Relaxed structures from a DFT study of these cases:
- HfCl4 adsorbed on a full inhibitor layer of trimethylamine (bound by NMe3 → C3H8N* + ½ H2; 3.2 per nm²) on bare Ru(0001)
- the reaction HfCl4 → HfCl3* + Cl* at a full inhibitor layer of trimethylamine (bound by NMe3 → C3H8N* + ½ H2; 3.2 per nm²) on bare Ru(0001)
- the reaction [C3H8N]* + HfCl4 → Cl* + [C3H8N]HfCl3* at a full inhibitor layer of trimethylamine (bound by NMe3 → C3H8N* + ½ H2; 3.2 per nm²) on bare Ru(0001)
- HfCl4 adsorbed on a full inhibitor layer of trimethylamine (bound by NMe3 → C3H8N* + ½ H2; 3.2 per nm²), less one molecule per cell, on bare Ru(0001)
- the reaction HfCl4 → HfCl3* + Cl* at a full inhibitor layer of trimethylamine (bound by NMe3 → C3H8N* + ½ H2; 3.2 per nm²), less one molecule per cell, on bare Ru(0001)

They can include metastable forms and reference structures, such as a clean host or a free molecule. Learned potentials proposed many of the starting structures, and made any amorphous part.

A slab (C15Cl4H40HfN5Ru100), relaxed in r2SCAN+rVV10 with the first 50 atoms held:
165
Lattice="13.485 0 0 -6.7425 11.6784 0 0 0 27.5" pbc="T T F"
Ru 0 1.557 6
Ru 2.697 1.557 6
Ru 5.394 1.557 6
Ru 8.091 1.557 6
Ru 10.788 1.557 6
Ru -1.349 3.893 6
Ru 1.348 3.893 6
Ru 4.045 3.893 6
Ru 6.742 3.893 6
Ru 9.439 3.893 6
Ru -2.697 6.229 6
Ru 0 6.229 6
Ru 2.697 6.229 6
Ru 5.394 6.229 6
Ru 8.091 6.229 6
Ru -4.046 8.564 6
Ru -1.349 8.564 6
Ru 1.348 8.564 6
Ru 4.045 8.564 6
Ru 6.742 8.564 6
Ru -5.394 10.9 6
Ru -2.697 10.9 6
Ru 0 10.9 6
Ru 2.697 10.9 6
Ru 5.394 10.9 6
Ru 1.348 0.779 8.126
Ru 4.045 0.779 8.126
Ru 6.742 0.779 8.126
Ru 9.439 0.779 8.126
Ru 12.136 0.779 8.126
Ru 0 3.114 8.126
Ru 2.697 3.114 8.126
Ru 5.394 3.114 8.126
Ru 8.091 3.114 8.126
Ru 10.788 3.114 8.126
Ru -1.349 5.45 8.126
Ru 1.348 5.45 8.126
Ru 4.045 5.45 8.126
Ru 6.742 5.45 8.126
Ru 9.439 5.45 8.126
Ru -2.697 7.786 8.126
Ru 0 7.786 8.126
Ru 2.697 7.786 8.126
Ru 5.394 7.786 8.126
Ru 8.091 7.786 8.126
Ru -4.046 10.121 8.126
Ru -1.349 10.121 8.126
Ru 1.348 10.121 8.126
Ru 4.045 10.121 8.126
Ru 6.742 10.121 8.126
Ru 0.004 1.556 10.229
Ru -1.337 3.889 10.237
Ru 4.041 3.904 10.238
Ru 6.751 3.898 10.237
Ru -0.008 6.233 10.22
Ru 2.702 6.219 10.249
Ru 5.382 6.237 10.248
Ru 8.093 6.233 10.246
Ru -4.059 8.568 10.223
Ru 4.045 8.558 10.247
Ru 6.734 8.568 10.234
Ru -5.411 10.896 10.246
Ru -2.7 10.905 10.203
Ru 10.796 1.543 10.25
Ru 2.704 1.57 10.26
Ru 5.407 1.553 10.26
Ru 8.091 1.555 10.268
Ru 1.368 3.885 10.261
Ru 9.432 3.896 10.26
Ru -2.706 6.211 10.252
Ru -1.32 8.566 10.273
Ru 1.332 8.568 10.279
Ru 0.011 10.896 10.271
Ru 2.681 10.911 10.274
Ru 5.396 10.903 10.267
Ru 1.356 0.809 12.265
Ru 4.058 0.757 12.276
Ru 6.763 0.772 12.316
Ru 9.457 0.821 12.348
Ru 0.031 3.072 12.269
Ru 5.411 3.123 12.289
Ru 8.109 3.083 12.342
Ru 10.831 3.116 12.264
Ru -1.325 5.438 12.274
Ru 1.325 5.449 12.28
Ru 6.748 5.474 12.262
Ru 2.755 7.74 12.282
Ru -2.737 7.782 12.271
Ru 5.383 7.761 12.28
Ru 8.155 7.796 12.302
Ru -4.027 10.143 12.26
Ru -1.353 10.134 12.346
Ru 4.05 10.097 12.274
Ru 12.186 0.717 12.354
Ru 2.7 3.101 12.38
Ru 4.087 5.421 12.387
Ru 9.386 5.452 12.356
Ru 0.003 7.774 12.389
Ru 6.75 10.116 12.354
Ru 1.397 10.089 12.49
H 10.467 3.718 14.022
C 4.468 4.239 14.141
C -4.262 7.519 14.12
H 5.367 3.52 14.176
Cl -0.125 6.102 14.227
H -3.127 7.686 14.179
H 3.36 9.768 14.314
C 12.286 0 14.377
H 11.638 2.323 14.449
C 8.316 2.642 14.415
H 6.929 6.35 14.379
Cl -2.764 10.577 14.353
N 3.287 3.425 14.523
H 2.191 7.454 14.454
C 2.308 10.085 14.496
N 6.515 10.561 14.54
N 9.023 6.14 14.615
H 1.387 0.217 14.687
H 4.374 1.633 14.736
N 9.565 1.913 14.733
C 10.702 2.826 14.687
Hf -0.216 9.728 14.727
H 4.568 11.34 14.724
H 7.484 2.026 14.758
H 2.199 5.172 14.847
H 5.149 8.978 14.79
H -4.587 8.253 14.878
H 2.354 11.091 14.901
H 12.601 0.818 15.034
H 8.299 3.575 14.991
H 4.753 4.929 14.953
C 7.657 6.027 15.143
C 3.669 2.239 15.304
C 2.364 4.218 15.339
C 5.977 9.444 15.327
C -5.793 11.066 15.253
H 1.412 3.695 15.435
H -2.517 5.829 15.372
H -5.052 10.281 15.36
H 2.781 1.65 15.527
H 7.441 5.011 15.463
C 2.312 7.825 15.48
H 6.756 8.695 15.457
H 10.846 3.353 15.638
N 1.8 9.191 15.592
C 9.942 5.862 15.732
H 3.378 7.799 15.738
Cl 6.387 0.09 16.009
H 7.539 6.696 16.009
C 9.519 1.389 16.107
H 1.749 7.172 16.147
H 8.647 0.763 16.239
H 4.15 2.548 16.243
H 9.675 4.914 16.197
H -6.092 11.429 16.247
H 10.43 0.831 16.332
H 2.8 4.386 16.334
H 5.639 9.799 16.312
Cl -1.163 8.287 16.421
H -3.625 6.658 16.482
H 9.436 2.226 16.818
C 2.115 9.661 16.955
H 3.202 9.685 17.095
H 1.698 10.646 17.126
H 1.669 8.968 17.669

A slab (C15Cl4H40HfN5Ru100), relaxed in r2SCAN+rVV10 with the first 50 atoms held:
165
Lattice="13.485 0 0 -6.7425 11.6784 0 0 0 27.5" pbc="T T F"
Ru 0 1.557 6
Ru 2.697 1.557 6
Ru 5.394 1.557 6
Ru 8.091 1.557 6
Ru 10.788 1.557 6
Ru -1.349 3.893 6
Ru 1.348 3.893 6
Ru 4.045 3.893 6
Ru 6.742 3.893 6
Ru 9.439 3.893 6
Ru -2.697 6.229 6
Ru 0 6.229 6
Ru 2.697 6.229 6
Ru 5.394 6.229 6
Ru 8.091 6.229 6
Ru -4.046 8.564 6
Ru -1.349 8.564 6
Ru 1.348 8.564 6
Ru 4.045 8.564 6
Ru 6.742 8.564 6
Ru -5.394 10.9 6
Ru -2.697 10.9 6
Ru 0 10.9 6
Ru 2.697 10.9 6
Ru 5.394 10.9 6
Ru 1.348 0.779 8.126
Ru 4.045 0.779 8.126
Ru 6.742 0.779 8.126
Ru 9.439 0.779 8.126
Ru 12.136 0.779 8.126
Ru 0 3.114 8.126
Ru 2.697 3.114 8.126
Ru 5.394 3.114 8.126
Ru 8.091 3.114 8.126
Ru 10.788 3.114 8.126
Ru -1.349 5.45 8.126
Ru 1.348 5.45 8.126
Ru 4.045 5.45 8.126
Ru 6.742 5.45 8.126
Ru 9.439 5.45 8.126
Ru -2.697 7.786 8.126
Ru 0 7.786 8.126
Ru 2.697 7.786 8.126
Ru 5.394 7.786 8.126
Ru 8.091 7.786 8.126
Ru -4.046 10.121 8.126
Ru -1.349 10.121 8.126
Ru 1.348 10.121 8.126
Ru 4.045 10.121 8.126
Ru 6.742 10.121 8.126
Ru 10.802 1.546 10.244
Ru 0.015 1.555 10.233
Ru 2.697 1.566 10.244
Ru 5.409 1.552 10.24
Ru 8.096 1.557 10.245
Ru -1.339 3.887 10.249
Ru 4.046 3.885 10.242
Ru 6.746 3.894 10.225
Ru 9.439 3.898 10.239
Ru -0.004 6.242 10.24
Ru 8.099 6.237 10.241
Ru -4.059 8.569 10.23
Ru 6.735 8.562 10.224
Ru -5.392 10.896 10.246
Ru -2.705 10.895 10.216
Ru 5.407 10.914 10.234
Ru 1.358 3.881 10.264
Ru -2.7 6.216 10.262
Ru 2.696 6.221 10.296
Ru 5.383 6.241 10.252
Ru -1.327 8.564 10.27
Ru 1.334 8.567 10.268
Ru 4.048 8.565 10.253
Ru 0.013 10.891 10.288
Ru 2.676 10.897 10.273
Ru 12.174 0.72 12.331
Ru 1.371 0.795 12.264
Ru 4.059 0.777 12.254
Ru 6.789 0.784 12.332
Ru 9.452 0.808 12.331
Ru -0.005 3.098 12.307
Ru 8.061 3.077 12.301
Ru 10.793 3.095 12.269
Ru 5.377 3.163 12.302
Ru -1.325 5.441 12.302
Ru 4.066 5.43 12.334
Ru 9.387 5.423 12.336
Ru 1.328 5.454 12.292
Ru 6.75 5.474 12.263
Ru -2.713 7.758 12.299
Ru -0.027 7.776 12.345
Ru 2.709 7.793 12.33
Ru 5.405 7.771 12.274
Ru 8.153 7.786 12.303
Ru -4.015 10.143 12.285
Ru 4.109 10.147 12.267
Ru 6.783 10.1 12.319
Ru -1.352 10.158 12.336
Ru 2.714 3.078 12.374
Ru 1.357 9.999 12.552
C 9.165 7.378 14.129
C 5.246 11.275 14.137
C 7.938 2.129 14.193
H 10.139 3.407 14.184
C 4.628 3.915 14.154
H 4.317 5.015 14.244
H 6.855 6.212 14.22
H -3.193 7.52 14.214
H 3.022 8.286 14.152
H 4.381 10.555 14.201
H 7.181 1.3 14.316
Cl -0.35 4.477 14.322
H 4.543 1.335 14.421
C 2.235 9.097 14.383
N 9.258 1.497 14.473
N 3.425 3.129 14.514
N 8.951 5.969 14.518
Cl -2.898 10.246 14.473
N 6.44 10.471 14.479
H 0.878 0.524 14.612
H 1.282 6.628 14.693
H 11.271 2.097 14.759
C 10.263 2.5 14.824
H 5.413 8.657 14.778
Hf -0.463 9.271 14.751
H 2.864 9.879 14.799
H 5.391 3.841 14.947
C 7.568 5.766 14.95
H -4.656 8.068 14.922
H 11.771 0.285 14.964
H 7.66 2.808 15.019
C 3.832 1.843 15.09
H 7.374 4.708 15.1
H 2.26 4.758 15.1
C -6.09 11.309 15.21
H 2.962 1.215 15.259
H -2.642 5.519 15.346
C 6.101 9.315 15.321
H 1.716 11.47 15.33
H -5.176 10.755 15.406
C 2.592 3.811 15.51
C 9.149 0.575 15.603
C 1.636 7.059 15.631
N 1.494 8.519 15.57
H 7.007 8.758 15.555
H 1.717 3.201 15.733
C 9.805 5.593 15.658
H 10.097 2.864 15.845
H 2.697 6.811 15.764
H 10.121 0.159 15.86
H 7.38 6.307 15.891
H 4.363 2.003 16.039
H 9.462 4.646 16.063
H -6.538 11.637 16.16
Cl -1.408 7.725 16.34
H 5.628 9.654 16.255
Cl -0.494 11.131 16.324
H 3.171 3.979 16.429
H 9.721 6.357 16.438
H 8.745 1.106 16.476
H 1.043 6.666 16.453
C 1.99 9.048 16.856
H 1.931 10.13 16.881
H 3.027 8.723 17.005
H 1.363 8.653 17.655

A slab (C15H40N5Ru100), relaxed in r2SCAN+rVV10 with the first 50 atoms held:
160
Lattice="13.485 0 0 -6.7425 11.6784 0 0 0 25" pbc="T T F"
Ru 0 1.557 6
Ru 2.697 1.557 6
Ru 5.394 1.557 6
Ru 8.091 1.557 6
Ru 10.788 1.557 6
Ru -1.349 3.893 6
Ru 1.348 3.893 6
Ru 4.045 3.893 6
Ru 6.742 3.893 6
Ru 9.439 3.893 6
Ru -2.697 6.229 6
Ru 0 6.229 6
Ru 2.697 6.229 6
Ru 5.394 6.229 6
Ru 8.091 6.229 6
Ru -4.046 8.564 6
Ru -1.349 8.564 6
Ru 1.348 8.564 6
Ru 4.045 8.564 6
Ru 6.742 8.564 6
Ru -5.394 10.9 6
Ru -2.697 10.9 6
Ru 0 10.9 6
Ru 2.697 10.9 6
Ru 5.394 10.9 6
Ru 1.348 0.779 8.126
Ru 4.045 0.779 8.126
Ru 6.742 0.779 8.126
Ru 9.439 0.779 8.126
Ru 12.136 0.779 8.126
Ru 0 3.114 8.126
Ru 2.697 3.114 8.126
Ru 5.394 3.114 8.126
Ru 8.091 3.114 8.126
Ru 10.788 3.114 8.126
Ru -1.349 5.45 8.126
Ru 1.348 5.45 8.126
Ru 4.045 5.45 8.126
Ru 6.742 5.45 8.126
Ru 9.439 5.45 8.126
Ru -2.697 7.786 8.126
Ru 0 7.786 8.126
Ru 2.697 7.786 8.126
Ru 5.394 7.786 8.126
Ru 8.091 7.786 8.126
Ru -4.046 10.121 8.126
Ru -1.349 10.121 8.126
Ru 1.348 10.121 8.126
Ru 4.045 10.121 8.126
Ru 6.742 10.121 8.126
Ru 0 1.558 10.226
Ru 5.391 1.559 10.234
Ru 8.095 1.566 10.243
Ru 4.045 3.882 10.238
Ru 6.745 3.89 10.229
Ru 9.44 3.892 10.248
Ru -2.696 6.219 10.238
Ru 8.098 6.233 10.249
Ru -4.059 8.562 10.234
Ru 6.738 8.564 10.236
Ru -5.391 10.892 10.245
Ru 5.407 10.917 10.24
Ru 10.795 1.549 10.263
Ru 2.696 1.564 10.252
Ru -1.349 3.888 10.258
Ru 1.348 3.888 10.261
Ru -0.003 6.221 10.257
Ru 2.698 6.224 10.263
Ru 5.393 6.244 10.251
Ru -1.34 8.572 10.26
Ru 1.346 8.571 10.263
Ru 4.046 8.562 10.252
Ru -2.693 10.889 10.253
Ru 0 10.897 10.253
Ru 2.677 10.905 10.266
Ru 4.035 0.737 12.28
Ru 1.368 0.787 12.271
Ru 6.74 0.791 12.317
Ru -0.026 3.104 12.302
Ru 8.04 3.084 12.325
Ru 10.829 3.109 12.292
Ru 5.342 3.171 12.324
Ru -1.324 5.411 12.287
Ru 1.306 5.431 12.287
Ru 4.065 5.441 12.318
Ru 6.752 5.474 12.269
Ru -2.723 7.812 12.296
Ru -0.03 7.755 12.303
Ru 2.682 7.781 12.34
Ru 5.419 7.755 12.284
Ru -1.36 10.146 12.295
Ru 4.09 10.143 12.266
Ru 6.777 10.103 12.332
Ru -4.014 10.161 12.284
Ru 12.162 0.74 12.378
Ru 9.421 0.797 12.355
Ru 2.672 3.092 12.367
Ru 9.441 5.423 12.351
Ru 8.149 7.77 12.352
Ru 1.361 10.022 12.397
C 7.686 1.995 14.124
C -4.179 7.465 14.13
H 2.653 8.05 14.136
H 6.882 1.166 14.181
C 4.54 3.978 14.15
H 4.3 5.098 14.225
H -3.088 7.83 14.179
C 1.999 9.069 14.25
H 4.321 10.571 14.22
C 5.205 11.27 14.173
H -0.577 8.256 14.323
H 9.966 3.156 14.433
N 8.943 1.328 14.549
N 3.278 3.274 14.502
N 9.358 6.033 14.527
N 6.383 10.419 14.48
H 4.271 1.418 14.617
H 7.262 5.953 14.646
H 2.787 9.709 14.647
H 0.827 0.453 14.667
H 5.283 8.641 14.744
H 2.179 5.032 14.841
H -2.051 5.989 14.839
H 7.308 2.656 14.925
H 0.413 6.858 14.913
H -4.598 8.079 14.946
H 11.743 0.269 15.016
H 5.289 3.882 14.957
C 9.843 2.32 15.138
C 0.066 7.881 15.15
C 3.576 2.024 15.211
C 8.135 5.667 15.248
H -5.153 10.63 15.25
C -6.087 11.191 15.203
H 1.233 11.244 15.183
C 2.381 4.082 15.344
C 6.022 9.243 15.285
H 2.658 1.463 15.37
H 10.815 1.886 15.359
H 8.116 4.595 15.427
C -2.967 5.771 15.394
N 1.14 8.806 15.375
H 1.437 3.552 15.475
H 6.907 8.632 15.457
C 8.665 0.311 15.574
H 10.537 4.727 15.698
H 2.853 11.505 15.875
H -0.587 7.832 16.027
H 9.403 2.718 16.066
H 4.048 2.249 16.179
H 8.088 6.205 16.208
H 5.598 9.563 16.249
H -6.444 11.422 16.219
H 2.849 4.274 16.321
H -3.02 6.408 16.289
H 8.22 0.795 16.456
H 2.416 7.486 16.451
C 1.89 8.452 16.569
H 2.637 9.22 16.78
H 1.216 8.377 17.425

A slab (C12Cl4H32HfN4Ru100), relaxed in r2SCAN+rVV10 with the first 50 atoms held:
153
Lattice="13.485 0 0 -6.7425 11.6784 0 0 0 25" pbc="T T F"
Ru 0 1.557 6
Ru 2.697 1.557 6
Ru 5.394 1.557 6
Ru 8.091 1.557 6
Ru 10.788 1.557 6
Ru -1.349 3.893 6
Ru 1.348 3.893 6
Ru 4.045 3.893 6
Ru 6.742 3.893 6
Ru 9.439 3.893 6
Ru -2.697 6.229 6
Ru 0 6.229 6
Ru 2.697 6.229 6
Ru 5.394 6.229 6
Ru 8.091 6.229 6
Ru -4.046 8.564 6
Ru -1.349 8.564 6
Ru 1.348 8.564 6
Ru 4.045 8.564 6
Ru 6.742 8.564 6
Ru -5.394 10.9 6
Ru -2.697 10.9 6
Ru 0 10.9 6
Ru 2.697 10.9 6
Ru 5.394 10.9 6
Ru 1.348 0.779 8.126
Ru 4.045 0.779 8.126
Ru 6.742 0.779 8.126
Ru 9.439 0.779 8.126
Ru 12.136 0.779 8.126
Ru 0 3.114 8.126
Ru 2.697 3.114 8.126
Ru 5.394 3.114 8.126
Ru 8.091 3.114 8.126
Ru 10.788 3.114 8.126
Ru -1.349 5.45 8.126
Ru 1.348 5.45 8.126
Ru 4.045 5.45 8.126
Ru 6.742 5.45 8.126
Ru 9.439 5.45 8.126
Ru -2.697 7.786 8.126
Ru 0 7.786 8.126
Ru 2.697 7.786 8.126
Ru 5.394 7.786 8.126
Ru 8.091 7.786 8.126
Ru -4.046 10.121 8.126
Ru -1.349 10.121 8.126
Ru 1.348 10.121 8.126
Ru 4.045 10.121 8.126
Ru 6.742 10.121 8.126
Ru -0.012 1.555 10.236
Ru 5.394 1.556 10.234
Ru 8.101 1.566 10.241
Ru 10.788 1.558 10.232
Ru 4.048 3.883 10.241
Ru 6.75 3.893 10.232
Ru 9.443 3.894 10.245
Ru -2.695 6.22 10.241
Ru 0.004 6.224 10.229
Ru 5.393 6.244 10.25
Ru 8.099 6.238 10.248
Ru -4.057 8.567 10.242
Ru 6.735 8.561 10.241
Ru -5.392 10.883 10.247
Ru 2.704 10.902 10.229
Ru 2.709 1.562 10.259
Ru -1.355 3.887 10.258
Ru 1.355 3.881 10.257
Ru 2.694 6.237 10.265
Ru -1.328 8.572 10.287
Ru 1.346 8.564 10.276
Ru 4.047 8.565 10.259
Ru -2.695 10.894 10.259
Ru -0.003 10.894 10.265
Ru 5.399 10.907 10.251
Ru 1.334 0.794 12.293
Ru 4.046 0.758 12.277
Ru 6.767 0.808 12.305
Ru -0.023 3.143 12.283
Ru 8.07 3.077 12.325
Ru 10.826 3.11 12.284
Ru 5.351 3.171 12.326
Ru -1.326 5.394 12.279
Ru 1.325 5.416 12.271
Ru 4.063 5.43 12.303
Ru 9.424 5.414 12.349
Ru 6.754 5.473 12.267
Ru -2.739 7.794 12.281
Ru 5.421 7.783 12.282
Ru 1.377 10.139 12.317
Ru 4.036 10.133 12.279
Ru 6.75 10.096 12.342
Ru -4.035 10.156 12.282
Ru 9.456 0.768 12.356
Ru 12.21 0.77 12.353
Ru 2.701 3.099 12.356
Ru -0.027 7.725 12.363
Ru 2.747 7.791 12.374
Ru 8.155 7.783 12.352
Ru -1.346 10.131 12.387
C -0.132 0.44 14.133
C 7.783 2.028 14.147
C -4.196 7.405 14.137
H 0.963 0.788 14.18
H 6.927 1.265 14.196
C 4.548 3.966 14.155
H 4.299 5.078 14.232
H -3.079 7.648 14.202
H 7.064 6.099 14.444
N 9.006 1.264 14.505
H 10.232 2.982 14.486
N 3.292 3.247 14.496
N 9.176 5.975 14.519
N 6.653 10.681 14.502
H 4.282 1.382 14.575
H 4.56 10.557 14.562
Cl -0.185 6.794 14.665
Hf 0.829 9.031 14.656
Cl 3.023 7.828 14.826
H 2.187 5.001 14.868
H -4.574 8.045 14.945
Cl -1.423 10.137 14.886
H -4.757 10.558 14.863
H -0.548 1.049 14.954
H 7.477 2.69 14.976
H 5.295 3.869 14.962
H -2.314 5.562 15.045
C 10.006 2.124 15.137
C 7.858 5.726 15.114
H 1.062 11.365 15.083
C 3.602 1.99 15.187
C 5.422 10.276 15.183
H 10.916 1.557 15.319
C 2.389 4.042 15.347
H 7.731 4.661 15.293
H 5.416 9.198 15.329
H 2.686 1.432 15.373
C -5.701 10.385 15.392
C 8.69 0.2 15.462
H 1.447 3.506 15.469
C 10.194 5.599 15.516
H 2.784 11.193 15.581
H 7.73 9.345 15.707
H 9.958 4.62 15.925
H 4.103 2.202 16.142
H 9.615 2.509 16.091
H 7.763 6.274 16.064
H 5.334 10.785 16.155
H 2.85 4.221 16.328
H -3.279 6.333 16.331
H -5.746 11.029 16.281
H 8.418 0.612 16.443
Cl 1.049 9.322 17.077

A slab (C12H32N4Ru100), relaxed in r2SCAN+rVV10 with the first 50 atoms held:
148
Lattice="13.485 0 0 -6.7425 11.6784 0 0 0 25" pbc="T T F"
Ru 0 1.557 6
Ru 2.697 1.557 6
Ru 5.394 1.557 6
Ru 8.091 1.557 6
Ru 10.788 1.557 6
Ru -1.349 3.893 6
Ru 1.348 3.893 6
Ru 4.045 3.893 6
Ru 6.742 3.893 6
Ru 9.439 3.893 6
Ru -2.697 6.229 6
Ru 0 6.229 6
Ru 2.697 6.229 6
Ru 5.394 6.229 6
Ru 8.091 6.229 6
Ru -4.046 8.564 6
Ru -1.349 8.564 6
Ru 1.348 8.564 6
Ru 4.045 8.564 6
Ru 6.742 8.564 6
Ru -5.394 10.9 6
Ru -2.697 10.9 6
Ru 0 10.9 6
Ru 2.697 10.9 6
Ru 5.394 10.9 6
Ru 1.348 0.779 8.126
Ru 4.045 0.779 8.126
Ru 6.742 0.779 8.126
Ru 9.439 0.779 8.126
Ru 12.136 0.779 8.126
Ru 0 3.114 8.126
Ru 2.697 3.114 8.126
Ru 5.394 3.114 8.126
Ru 8.091 3.114 8.126
Ru 10.788 3.114 8.126
Ru -1.349 5.45 8.126
Ru 1.348 5.45 8.126
Ru 4.045 5.45 8.126
Ru 6.742 5.45 8.126
Ru 9.439 5.45 8.126
Ru -2.697 7.786 8.126
Ru 0 7.786 8.126
Ru 2.697 7.786 8.126
Ru 5.394 7.786 8.126
Ru 8.091 7.786 8.126
Ru -4.046 10.121 8.126
Ru -1.349 10.121 8.126
Ru 1.348 10.121 8.126
Ru 4.045 10.121 8.126
Ru 6.742 10.121 8.126
Ru -0.014 1.556 10.239
Ru 5.392 1.557 10.236
Ru 8.098 1.566 10.239
Ru 10.782 1.558 10.24
Ru 4.044 3.883 10.239
Ru 6.75 3.888 10.237
Ru 9.441 3.89 10.249
Ru -2.693 6.226 10.242
Ru -4.057 8.567 10.245
Ru 6.739 8.56 10.243
Ru -5.394 10.886 10.246
Ru 5.392 10.906 10.245
Ru 2.702 1.565 10.26
Ru -1.353 3.89 10.255
Ru 1.351 3.887 10.253
Ru 0.001 6.234 10.255
Ru 2.696 6.234 10.256
Ru 5.396 6.242 10.258
Ru 8.099 6.235 10.253
Ru -1.334 8.568 10.258
Ru 1.35 8.559 10.262
Ru 4.05 8.561 10.25
Ru -2.697 10.892 10.251
Ru -0.005 10.896 10.257
Ru 2.702 10.902 10.256
Ru 4.051 0.735 12.284
Ru 1.33 0.796 12.297
Ru 6.736 0.795 12.307
Ru 10.83 3.114 12.289
Ru -0.029 3.159 12.292
Ru 5.341 3.177 12.33
Ru -1.312 5.432 12.289
Ru 9.451 5.416 12.344
Ru 1.317 5.477 12.292
Ru 4.059 5.456 12.322
Ru 6.757 5.471 12.273
Ru -2.705 7.818 12.309
Ru 0.027 7.787 12.313
Ru 2.706 7.8 12.31
Ru 5.395 7.772 12.294
Ru -1.347 10.127 12.306
Ru 1.344 10.077 12.293
Ru 4.03 10.094 12.287
Ru 6.739 10.096 12.339
Ru -4.01 10.157 12.289
Ru 9.451 0.759 12.351
Ru 12.206 0.777 12.354
Ru 2.69 3.111 12.358
Ru 8.068 3.06 12.35
Ru 8.162 7.763 12.369
C -0.159 0.418 14.145
C 7.726 1.901 14.129
C -4.139 7.402 14.136
H 0.937 0.752 14.199
H 6.842 1.156 14.175
C 4.535 3.987 14.155
H 4.301 5.106 14.236
H -3.054 7.778 14.204
N 8.925 1.101 14.498
N 3.269 3.286 14.499
N 9.402 5.963 14.5
H 4.512 10.583 14.539
N 6.607 10.654 14.498
H 4.239 1.415 14.612
H 10.136 2.802 14.632
H 7.306 5.863 14.648
H 2.173 5.051 14.842
H -2 5.945 14.809
H 1.119 10.981 14.789
H -4.813 10.512 14.885
H -0.584 1.023 14.964
H 7.424 2.562 14.96
H 5.283 3.879 14.96
H -4.582 7.985 14.954
C 9.884 1.923 15.236
C 3.559 2.036 15.21
C 8.191 5.574 15.229
C 5.361 10.256 15.156
C 2.368 4.097 15.337
C -2.913 5.665 15.343
H 5.325 9.172 15.263
C 1.824 11.617 15.332
H 10.79 1.352 15.428
H 2.635 1.487 15.385
H 8.188 4.497 15.386
C -5.763 10.328 15.396
H 1.421 3.569 15.459
H 10.609 4.601 15.565
H 2.715 11.037 15.562
H 7.658 9.277 15.676
H 5.281 10.739 16.143
H 4.044 2.259 16.172
H 9.445 2.255 16.191
H 8.154 6.092 16.2
H 8.1 0.282 16.266
H 2.828 4.279 16.319
H -2.975 6.236 16.28
H -5.821 10.946 16.304
